Relaxed structures: Cc Ga2Se3(010) on F-43m ZnSe(110)

1 cell of Ga2Se3(010) on 2 of ZnSe(110), with [100] along [1-1-2]; the film is strained by +4.2% and +2.7% in the plane and −1.7% along its normal. The learned potential PET-MAD placed the film on the substrate, for up to three pairs of terminations. DFT then relaxed up to 6 Å on each side of the interface, with the rest of the substrate held and the rest of the film rigid, and the same atoms of each slab alone.

The strained slab of Cc Ga2Se3(010) alone (16 Ga and 24 Se atoms), relaxed in r2SCAN+rVV10:
40
Lattice="3.9914 5.6447 0 -3.9914 5.6447 0 0 0 34.56" pbc="T T F"
Se -0.082 9.858 6.627
Se 0.01 4.098 6.794
Ga -2.09 3.205 7.257
Se -2.058 7.028 8.559
Ga -0.08 5.564 8.652
Ga -0.055 11.117 8.651
Se 1.937 6.979 8.771
Ga -1.887 8.514 10.529
Se -0.062 4.136 10.649
Se 0.045 9.846 10.637
Se -2.06 6.962 12.446
Ga 0.107 5.713 12.534
Se 2.075 7 12.47
Se -0.049 9.873 14.313
Ga 1.945 8.383 14.368
Se -0.047 4.231 14.512
Ga -2.049 8.379 14.454
Ga -3.887 5.712 16.291
Se -1.919 6.998 16.352
Se 1.933 6.968 16.377
Se 0.079 4.178 18.206
Se -0.064 9.785 18.182
Ga -1.888 2.891 18.271
Se -2.044 7.051 20.049
Ga -0.051 5.56 20.104
Se 1.949 7.053 20.248
Ga -0.053 11.201 20.191
Ga -1.891 8.534 22.027
Se -0.062 4.146 22.113
Se 0.077 9.821 22.088
Se -2.059 6.958 23.912
Se 2.041 7.028 23.922
Ga 0.11 5.695 24.031
Se -0.06 9.804 25.788
Ga 1.916 2.745 25.907
Ga 1.941 8.3 25.907
Se -0.061 4.211 26.002
Ga -0.094 0.388 27.301
Se -1.986 6.924 27.765
Se 1.913 7.041 27.933
